Relaxed structures from a DFT study of interstitial O at the asymmetric 61.9° grain boundary (1 -5 5)/(-7 -1 1) (Σ17) in fluorite CoSi2

They can include metastable forms and reference structures, such as a clean host or a free molecule. Learned potentials proposed many of the starting structures, and made any amorphous part.

The boundary with its guest (78 Co, 2 O and 156 Si atoms), relaxed in r2SCAN:
236
Lattice="7.5173 0 0.0034 1.8793 13.4211 -0.0005 -3.7612 6.2783 29.5026" pbc="T T T"
Si 3.753 1.311 0.242
Si 7.506 1.3 0.256
Co 1.874 2.672 0.456
Co 5.631 2.665 0.497
Si 7.502 4.03 0.713
Si 3.759 3.994 0.761
Si 7.525 6.635 0.919
Si 3.771 6.589 0.976
Co 1.904 7.934 1.015
Co 5.638 7.939 0.98
Si 3.774 9.241 1.219
Si 7.53 9.23 1.234
Si 3.786 11.729 1.633
Si 7.5 11.739 1.651
Co 1.901 12.972 1.861
Co 5.628 13.074 1.911
Si 5.698 0.924 2.017
Si 1.815 1.003 2.017
Si 1.805 3.781 2.44
Si 5.712 3.851 2.477
Co 7.554 5.324 2.807
Si 1.918 6.556 2.839
Si 5.638 6.553 2.822
Co 3.78 5.16 2.888
Si 1.898 9.044 2.896
Si 5.652 9.049 2.873
Co 3.789 10.153 3.505
Co 7.528 10.161 3.51
Si 1.908 11.472 3.584
Si 5.666 11.54 3.591
Si 1.852 13.851 3.945
Si 5.218 13.993 3.915
Co 1.481 2.038 4.106
O 4.204 2.003 4.058
Co 6.051 2.043 4.077
Si 3.392 3.44 4.223
Si -0.029 3.633 4.223
Si 3.756 6.74 4.574
Si 7.533 6.798 4.563
Co 5.617 8.042 4.814
Co 1.909 8.061 4.844
Si 3.778 11.366 5.42
Si 7.514 11.385 5.421
Si 5.674 3.674 5.846
Co 3.758 4.885 5.787
Co 5.623 12.69 5.807
Si 7.606 13.959 5.832
Si 1.777 3.628 5.938
Co 0.002 5.018 5.881
Co 1.908 12.535 5.909
Si 3.682 14.056 5.901
Si 3.775 8.978 6.082
Si 7.514 8.986 6.078
Si 5.621 6.21 6.225
Si 1.903 6.213 6.258
Si 5.641 10.615 6.942
Si 1.9 10.556 6.965
Co 1.89 8.389 7.413
Co 5.639 8.428 7.365
Si 5.659 14.125 7.623
Si 1.836 14.082 7.66
Si 5.652 2.442 7.786
Si 1.875 2.463 7.92
Si 3.728 4.56 8.03
Si -0.008 4.543 8.059
Co 1.876 12.079 8.53
Co 5.647 12.112 8.51
Si 5.639 6.466 8.623
Si 1.886 6.354 8.666
Si 0.003 8.173 8.852
Si 3.764 8.182 8.864
Co -0.031 2.431 9.098
Co 3.791 2.451 9.075
Si 1.882 9.928 9.347
Si 5.643 9.94 9.323
Co 5.635 4.225 9.522
Si 3.765 11.826 9.739
Co -0.027 6.023 9.845
Co 3.797 6.03 9.844
Si 7.516 11.821 9.75
Si 1.873 13.676 10.169
Si 5.646 13.697 10.153
Si 7.516 15.431 10.504
Si 3.76 15.52 10.486
Co 0.002 9.656 10.599
Co 3.764 9.671 10.602
Si 0.08 3.936 10.873
Si 3.681 3.94 10.868
Si 1.883 5.787 11.215
Si 5.642 5.858 11.278
Co 3.764 13.436 11.41
Co 7.513 13.392 11.446
Si 0.001 7.6 11.588
Si 3.764 7.606 11.586
Si 1.885 9.449 11.944
Si 5.639 9.452 11.943
Co 5.639 3.689 12.061
Co 1.883 3.666 12.156
Si 0.004 11.257 12.3
Si 3.765 11.287 12.289
Si 1.889 13.133 12.722
Si 5.629 13.135 12.723
Co 1.884 7.345 12.876
Co 5.64 7.373 12.916
Si 3.765 14.989 13.103
Si 7.521 15.002 13.083
Si -0.016 3.402 13.44
Si 3.778 3.403 13.443
Co 1.891 11.024 13.61
Co 5.637 11.025 13.612
Si 1.887 5.244 13.825
Si 5.642 5.245 13.809
Si 0.01 7.094 14.203
Si 3.756 7.093 14.205
Co 1.872 14.731 14.387
Co 5.656 14.73 14.392
Si 1.888 8.925 14.566
Si 5.642 8.94 14.589
Si 0.007 10.756 14.916
Si 3.76 10.772 14.939
Co -0.007 4.966 15.113
Co 3.777 4.965 15.118
Si 1.893 12.603 15.3
Si 5.639 12.603 15.302
Si 0.007 14.451 15.696
Si 3.762 14.452 15.68
Co 0.012 8.671 15.893
Co 3.758 8.673 15.895
Si 1.871 16.293 16.062
Si 5.665 16.294 16.065
Si -1.872 4.694 16.422
Si 1.884 4.707 16.402
Co 0.009 12.324 16.589
Co 3.765 12.351 16.629
Si 0.02 6.561 16.782
Si 3.759 6.563 16.783
Si 1.884 8.409 17.216
Si 5.644 8.439 17.205
Co 3.766 16.03 17.349
Co 0.01 16.007 17.444
Si 0.01 10.245 17.562
Si 3.764 10.247 17.561
Si 1.884 12.091 17.919
Si 5.648 12.097 17.917
Co -1.864 6.304 18.059
Co 1.884 6.261 18.095
Si 0.007 13.839 18.227
Si 3.766 13.909 18.29
Si 1.968 15.756 18.637
Si 5.568 15.761 18.632
Co 1.885 10.026 18.903
Co 5.647 10.04 18.906
Si 1.889 4.177 19.019
Si -1.868 4.265 19.001
Si 3.776 6.02 19.336
Si 0.003 5.999 19.352
Co 1.852 13.666 19.661
Co 5.675 13.674 19.66
Si -1.867 7.875 19.755
Si 1.883 7.871 19.766
Co 0.014 15.471 19.983
Si 0.006 9.756 20.182
Si 3.767 9.768 20.158
Co 1.858 17.245 20.43
Co 5.68 17.265 20.407
Si 1.885 11.515 20.641
Si 5.645 11.523 20.653
Si 3.763 13.342 20.838
Si 0.01 13.23 20.882
Co 0.002 7.584 20.995
Co 3.773 7.617 20.975
Si 5.656 15.153 21.446
Si 1.921 15.136 21.474
Si 3.774 17.234 21.585
Si -0.003 17.255 21.719
Si 3.813 5.614 21.845
Si -0.01 5.572 21.882
Co 0.009 11.269 22.14
Co 3.759 11.307 22.092
Si 3.749 9.14 22.54
Si 0.008 9.082 22.563
Si 3.746 13.484 23.247
Si 0.028 13.486 23.28
Si -1.865 10.71 23.427
Si 1.874 10.718 23.423
Si 1.967 5.64 23.604
Co 3.741 7.161 23.596
Co 5.647 14.679 23.624
Si 3.872 16.069 23.567
Si -1.957 5.737 23.673
Co 0.026 7.007 23.698
Co 1.891 14.811 23.718
Si -0.025 16.023 23.659
Si -1.865 8.312 24.084
Si 1.871 8.33 24.085
Co 3.74 11.635 24.66
Co 0.032 11.654 24.691
Si -1.884 12.898 24.941
Si 1.893 12.956 24.931
Si 5.678 16.063 25.282
Si 2.257 16.257 25.282
Co -0.402 17.654 25.428
O 1.431 17.696 25.447
Co 4.168 17.659 25.399
Si 0.431 5.703 25.59
Si 3.797 5.846 25.56
Si -0.017 8.157 25.914
Si 3.741 8.225 25.921
Co -1.879 9.535 25.995
Co 1.86 9.543 26
Si -0.003 10.647 26.632
Si 3.751 10.652 26.609
Co 1.869 14.536 26.617
Si 0.011 13.143 26.683
Si 3.731 13.14 26.666
Co -1.905 14.372 26.698
Si -0.063 15.845 27.028
Si 3.844 15.916 27.065
Si 3.834 18.693 27.488
Si -0.049 18.773 27.488
Co 0.02 6.623 27.594
Co 3.748 6.725 27.644
Si -1.851 7.958 27.854
Si 1.863 7.967 27.872
Si -1.881 10.466 28.271
Si 1.875 10.455 28.286
Co 0.01 11.758 28.525
Co 3.744 11.763 28.49
Si 1.878 13.107 28.529
Si -1.877 13.062 28.586
Si 1.889 15.703 28.744
Si -1.853 15.667 28.792
Co 0.017 17.031 29.008
Co 3.775 17.024 29.049
Si -1.857 18.396 29.249
Si 1.896 18.385 29.263

The boundary with its guests taken out again (78 Co and 156 Si atoms), relaxed in r2SCAN:
234
Lattice="7.5173 0 0 1.8793 13.4211 -0.0087 -3.7478 6.2562 29.388" pbc="T T T"
Si 3.762 1.312 0.227
Si 7.52 1.312 0.227
Co 1.882 2.668 0.435
Co 5.641 2.669 0.426
Si 3.761 4.001 0.727
Si 7.519 4.002 0.724
Si 3.761 6.585 0.979
Si 7.519 6.584 0.976
Co 1.879 7.911 1.006
Co 5.64 7.912 1
Si 3.758 9.22 1.24
Si 7.518 9.223 1.236
Si 3.76 11.756 1.664
Si 7.518 11.76 1.659
Co 1.882 13.064 1.88
Co 5.636 13.065 1.88
Si 1.879 0.997 2.024
Si 5.638 0.993 2.011
Si 1.884 3.734 2.465
Si 5.643 3.731 2.457
Si 1.882 6.505 2.825
Si 5.642 6.509 2.82
Co 3.763 5.161 2.862
Co 7.521 5.159 2.86
Si 1.878 9.047 2.895
Si 5.641 9.05 2.885
Co 3.76 10.166 3.487
Co 7.516 10.179 3.481
Si 1.883 11.57 3.584
Si 5.635 11.573 3.584
Si 1.887 14.115 3.912
Si 5.639 14.116 3.912
Co 1.883 2.009 4.076
Co 5.641 2 4.051
Si 0 3.277 4.169
Si 3.764 3.277 4.17
Si 3.764 6.715 4.545
Si 7.528 6.713 4.544
Co 1.888 7.992 4.812
Co 5.648 7.998 4.802
Si 3.761 11.383 5.389
Si 7.521 11.383 5.39
Co -0.003 4.864 5.736
Co 3.77 4.866 5.736
Si 1.885 3.561 5.804
Si 5.643 3.554 5.776
Co 1.888 12.608 5.829
Co 5.634 12.613 5.83
Si 3.76 14.016 5.818
Si 7.521 13.983 5.774
Si 3.759 8.966 6.014
Si 7.523 8.965 6.022
Si 1.883 6.121 6.207
Si 5.642 6.129 6.177
Si 1.886 10.568 6.906
Si 5.638 10.583 6.904
Co 5.64 8.406 7.312
Co 1.883 8.377 7.352
Si 1.869 14.091 7.598
Si 5.659 14.092 7.601
Si 5.64 2.408 7.754
Si 1.882 2.467 7.846
Si 0.02 4.529 7.967
Si 3.745 4.53 7.967
Co 1.885 12.078 8.471
Co 5.641 12.079 8.478
Si 1.882 6.325 8.597
Si 5.641 6.44 8.562
Si 0.005 8.154 8.798
Si 3.759 8.156 8.802
Co -0.024 2.426 9.039
Co 3.786 2.428 9.04
Si 1.883 9.915 9.283
Si 5.642 9.912 9.277
Co 5.64 4.2 9.458
Si 3.761 11.803 9.697
Si 7.524 11.804 9.695
Co -0.028 6.001 9.777
Co 3.795 6.002 9.778
Si 1.879 13.669 10.111
Si 5.645 13.673 10.112
Si 3.76 15.502 10.43
Co 0.007 9.639 10.545
Co 3.76 9.643 10.547
Si 7.521 15.417 10.451
Si 0.082 3.92 10.816
Si 3.683 3.921 10.817
Si 1.882 5.764 11.151
Si 5.641 5.838 11.212
Co 3.763 13.416 11.363
Co 7.52 13.378 11.389
Si 0.001 7.577 11.524
Si 3.763 7.578 11.523
Si 1.885 9.429 11.89
Si 5.64 9.432 11.886
Co 5.642 3.674 12.005
Co 1.882 3.648 12.104
Si 0.007 11.242 12.244
Si 3.764 11.265 12.235
Si 1.89 13.114 12.671
Si 5.634 13.117 12.669
Co 1.882 7.322 12.815
Co 5.64 7.353 12.854
Si 3.765 14.972 13.049
Si 7.522 14.986 13.029
Si -0.015 3.383 13.385
Si 3.779 3.383 13.385
Co 1.891 11.004 13.556
Co 5.639 11.007 13.555
Si 1.886 5.225 13.769
Si 5.642 5.228 13.751
Si 0.009 7.075 14.144
Si 3.756 7.075 14.145
Co 1.872 14.711 14.333
Co 5.658 14.71 14.337
Si 1.887 8.903 14.507
Si 5.642 8.92 14.529
Si 0.007 10.738 14.863
Si 3.762 10.755 14.886
Co -0.009 4.948 15.055
Co 3.777 4.947 15.059
Si 1.893 12.584 15.247
Si 5.64 12.583 15.248
Si 0.007 14.431 15.641
Si 3.763 14.433 15.623
Co 0.01 8.652 15.837
Co 3.758 8.655 15.836
Si 1.87 16.275 16.007
Si 5.664 16.276 16.007
Si 1.884 4.686 16.343
Si -1.873 4.672 16.363
Co 0.009 12.306 16.538
Co 3.766 12.336 16.577
Si 0.015 6.542 16.723
Si 3.759 6.545 16.721
Si 5.642 8.417 17.148
Si 1.885 8.393 17.157
Co 3.767 16.011 17.288
Co 0.007 15.984 17.387
Si 0.009 10.226 17.506
Si 3.764 10.23 17.502
Si 1.886 12.08 17.869
Si 5.648 12.081 17.868
Co 1.886 6.243 18.03
Co -1.871 6.28 18.003
Si 0.008 13.821 18.18
Si 3.767 13.894 18.241
Si 1.966 15.738 18.575
Si 5.567 15.739 18.576
Co 1.889 10.016 18.845
Co 5.642 10.02 18.847
Si -1.873 4.241 18.941
Si 1.889 4.156 18.962
Si 0.004 5.985 19.28
Si 3.77 5.99 19.281
Co 1.854 13.657 19.614
Co 5.677 13.657 19.615
Si -1.875 7.855 19.697
Si 1.888 7.856 19.695
Co 0.009 15.458 19.934
Si 0.007 9.747 20.115
Si 3.766 9.743 20.109
Co 1.863 17.231 20.352
Co 5.673 17.232 20.354
Si 1.89 11.503 20.59
Si 5.644 11.504 20.594
Si 0.008 13.219 20.83
Si 3.766 13.333 20.795
Co 0.007 7.579 20.914
Co 3.764 7.58 20.921
Si 1.904 15.128 21.425
Si 5.629 15.129 21.426
Si 3.767 17.191 21.546
Si 0.009 17.25 21.638
Si -0.01 5.567 21.791
Si 3.78 5.567 21.794
Co 3.766 11.281 22.04
Co 0.009 11.252 22.08
Si 0.011 9.075 22.488
Si 3.763 9.091 22.486
Si 0.007 13.529 23.215
Si 3.766 13.537 23.185
Si -1.874 10.694 23.371
Si 1.89 10.692 23.378
Si 1.888 5.642 23.574
Si -1.872 5.676 23.618
Co 0.015 7.045 23.562
Co 3.761 7.051 23.563
Si 0.006 16.104 23.616
Si 3.764 16.097 23.588
Co 1.879 14.793 23.657
Co 5.652 14.794 23.656
Si -1.872 8.276 24.002
Si 1.888 8.276 24.003
Co 0.001 11.66 24.59
Co 3.761 11.667 24.58
Si -1.879 12.945 24.848
Si 1.885 12.943 24.847
Si 1.885 16.381 25.222
Si 5.648 16.381 25.223
Co 3.766 17.65 25.316
Co 0.008 17.658 25.341
Si 0.01 5.542 25.48
Si 3.762 5.543 25.48
Si 0.014 8.086 25.808
Si 3.766 8.089 25.808
Co -1.867 9.479 25.911
Co 1.888 9.492 25.905
Si 0.007 10.608 26.507
Si 3.77 10.612 26.497
Co -1.872 14.499 26.532
Co 1.885 14.498 26.53
Si 0.007 13.149 26.572
Si 3.767 13.153 26.567
Si 0.006 15.927 26.935
Si 3.765 15.924 26.927
Si 0.011 18.665 27.381
Si 3.77 18.662 27.368
Co 0.013 6.593 27.512
Co 3.767 6.595 27.512
Si -1.869 7.898 27.733
Si 1.888 7.903 27.728
Si -1.869 10.435 28.156
Si 1.891 10.438 28.152
Co 0.009 11.747 28.392
Co 3.77 11.747 28.386
Si -1.871 13.074 28.416
Si 1.888 13.073 28.413
Si -1.87 15.656 28.668
Si 1.888 15.657 28.665
Co 0.008 16.989 28.966
Co 3.767 16.991 28.957
Si -1.871 18.346 29.165
Si 1.887 18.347 29.165
